Relaxed structures from a DFT study of atomic O adsorbed on bare Ni(111)

They can include metastable forms and reference structures, such as a clean host or a free molecule. Learned potentials proposed many of the starting structures, and made any amorphous part.

A slab (Ni64O, net moment 39.7 μB), relaxed in rev-vdW-DF2 with the first 32 atoms held:
65
Lattice="9.8913 0 0 -4.9457 8.5661 0 0 0 23.2116" pbc="T T F"
Ni 0 1.428 5.046
Ni 2.472 1.428 5.046
Ni 4.946 1.428 5.046
Ni 7.419 1.428 5.046
Ni -1.236 3.57 5.046
Ni 1.236 3.57 5.046
Ni 3.709 3.57 5.046
Ni 6.182 3.57 5.046
Ni -2.473 5.711 5.046
Ni 0 5.711 5.046
Ni 2.473 5.711 5.046
Ni 4.946 5.711 5.046
Ni -3.709 7.853 5.046
Ni -1.236 7.853 5.046
Ni 1.236 7.853 5.046
Ni 3.709 7.853 5.046
Ni 1.236 0.714 7.065
Ni 3.709 0.714 7.065
Ni 6.182 0.714 7.065
Ni 8.655 0.714 7.065
Ni 0 2.855 7.065
Ni 2.472 2.855 7.065
Ni 4.946 2.855 7.065
Ni 7.419 2.855 7.065
Ni -1.236 4.997 7.065
Ni 1.236 4.997 7.065
Ni 3.709 4.997 7.065
Ni 6.182 4.997 7.065
Ni -2.473 7.138 7.065
Ni 0 7.138 7.065
Ni 2.473 7.138 7.065
Ni 4.946 7.138 7.065
Ni -1.231 2.138 9.072
Ni 1.24 2.137 9.072
Ni 3.712 2.135 9.072
Ni 6.19 2.135 9.072
Ni -2.464 4.279 9.072
Ni 0.007 4.293 9.095
Ni 2.476 4.278 9.072
Ni 4.952 4.279 9.077
Ni -3.703 6.424 9.072
Ni -1.228 6.423 9.086
Ni 1.241 6.422 9.086
Ni 3.715 6.424 9.072
Ni -4.941 8.564 9.072
Ni -2.457 8.556 9.095
Ni 0.005 8.559 9.085
Ni 2.467 8.555 9.095
Ni 0.006 1.423 11.072
Ni 2.472 1.429 11.067
Ni 7.432 1.429 11.067
Ni 4.952 1.473 11.059
Ni -1.231 3.556 11.067
Ni 1.248 3.555 11.067
Ni 3.718 3.564 11.072
Ni 6.191 3.563 11.073
Ni -2.509 5.682 11.059
Ni 2.526 5.679 11.06
Ni 4.954 5.705 11.072
Ni 3.727 7.848 11.067
Ni -3.711 7.851 11.067
Ni 0.008 5.665 11.167
Ni -1.265 7.868 11.166
Ni 1.28 7.867 11.167
O 0.011 7.131 12.252

A slab (Ni64O, net moment 40.1 μB), relaxed in vdW-DF2 with the first 32 atoms held:
65
Lattice="10.2343 0 0 -5.1172 8.8632 0 0 0 24.0166" pbc="T T F"
Ni 0 1.478 5.221
Ni 2.558 1.478 5.221
Ni 5.118 1.478 5.221
Ni 7.676 1.478 5.221
Ni -1.279 3.693 5.221
Ni 1.279 3.693 5.221
Ni 3.837 3.693 5.221
Ni 6.397 3.693 5.221
Ni -2.558 5.909 5.221
Ni 0 5.909 5.221
Ni 2.558 5.909 5.221
Ni 5.118 5.909 5.221
Ni -3.837 8.125 5.221
Ni -1.279 8.125 5.221
Ni 1.279 8.125 5.221
Ni 3.837 8.125 5.221
Ni 1.279 0.738 7.31
Ni 3.837 0.738 7.31
Ni 6.397 0.738 7.31
Ni 8.955 0.738 7.31
Ni 0 2.954 7.31
Ni 2.558 2.954 7.31
Ni 5.118 2.954 7.31
Ni 7.676 2.954 7.31
Ni -1.279 5.17 7.31
Ni 1.279 5.17 7.31
Ni 3.837 5.17 7.31
Ni 6.397 5.17 7.31
Ni -2.558 7.386 7.31
Ni 0 7.386 7.31
Ni 2.558 7.386 7.31
Ni 5.118 7.386 7.31
Ni 0.002 0 9.383
Ni -1.277 2.214 9.384
Ni 1.28 2.214 9.383
Ni 3.837 2.21 9.385
Ni 6.401 2.209 9.384
Ni -2.551 4.43 9.384
Ni 0.003 4.446 9.414
Ni 2.556 4.429 9.384
Ni 5.12 4.43 9.389
Ni -1.272 6.65 9.401
Ni 1.278 6.648 9.402
Ni -3.834 6.651 9.385
Ni 3.839 6.65 9.384
Ni -2.545 8.855 9.412
Ni 0.001 8.855 9.401
Ni 2.547 8.852 9.413
Ni 5.118 1.538 11.439
Ni -2.612 5.877 11.439
Ni 2.619 5.874 11.441
Ni 0.001 1.476 11.454
Ni 2.55 1.484 11.452
Ni 7.686 1.483 11.451
Ni -1.28 3.68 11.451
Ni 1.287 3.68 11.451
Ni 3.841 3.691 11.455
Ni 6.401 3.69 11.457
Ni 5.12 5.906 11.455
Ni -3.848 8.128 11.452
Ni 3.853 8.124 11.451
Ni 0.005 5.837 11.571
Ni -1.343 8.161 11.57
Ni 1.343 8.156 11.571
O 0.002 7.385 12.612

A slab (Ni64O, net moment 42.1 μB), relaxed in RPBE with the first 32 atoms held:
65
Lattice="10.0491 0 0 -5.0245 8.7028 0 0 0 23.5819" pbc="T T F"
Ni 0 1.451 5.126
Ni 2.512 1.451 5.126
Ni 5.025 1.451 5.126
Ni 7.537 1.451 5.126
Ni -1.256 3.627 5.126
Ni 1.256 3.627 5.126
Ni 3.768 3.627 5.126
Ni 6.281 3.627 5.126
Ni -2.512 5.802 5.126
Ni 0 5.802 5.126
Ni 2.512 5.802 5.126
Ni 5.025 5.802 5.126
Ni -3.768 7.978 5.126
Ni -1.256 7.978 5.126
Ni 1.256 7.978 5.126
Ni 3.768 7.978 5.126
Ni 1.256 0.725 7.178
Ni 3.768 0.725 7.178
Ni 6.281 0.725 7.178
Ni 8.793 0.725 7.178
Ni 0 2.901 7.178
Ni 2.512 2.901 7.178
Ni 5.025 2.901 7.178
Ni 7.537 2.901 7.178
Ni -1.256 5.076 7.178
Ni 1.256 5.076 7.178
Ni 3.768 5.076 7.178
Ni 6.281 5.076 7.178
Ni -2.512 7.252 7.178
Ni 0 7.252 7.178
Ni 2.512 7.252 7.178
Ni 5.025 7.252 7.178
Ni -1.249 2.171 9.214
Ni 1.261 2.171 9.214
Ni 3.772 2.169 9.214
Ni 6.29 2.168 9.213
Ni -2.502 4.347 9.213
Ni 2.516 4.346 9.214
Ni 5.031 4.347 9.218
Ni 0.008 4.362 9.239
Ni -3.761 6.527 9.214
Ni -1.246 6.525 9.227
Ni 1.26 6.524 9.228
Ni 3.775 6.526 9.214
Ni -5.018 8.7 9.214
Ni -2.495 8.692 9.238
Ni 0.006 8.694 9.227
Ni 2.507 8.69 9.239
Ni 0.009 1.444 11.238
Ni 2.515 1.449 11.236
Ni 7.552 1.449 11.234
Ni 5.032 1.499 11.226
Ni -1.248 3.613 11.235
Ni 1.269 3.612 11.235
Ni 3.779 3.62 11.239
Ni 6.292 3.619 11.24
Ni -2.551 5.77 11.226
Ni 2.573 5.766 11.228
Ni 5.035 5.795 11.239
Ni -3.767 7.975 11.236
Ni 3.787 7.972 11.235
Ni 0.012 5.761 11.346
Ni -1.279 7.99 11.344
Ni 1.297 7.986 11.346
O 0.008 7.247 12.447
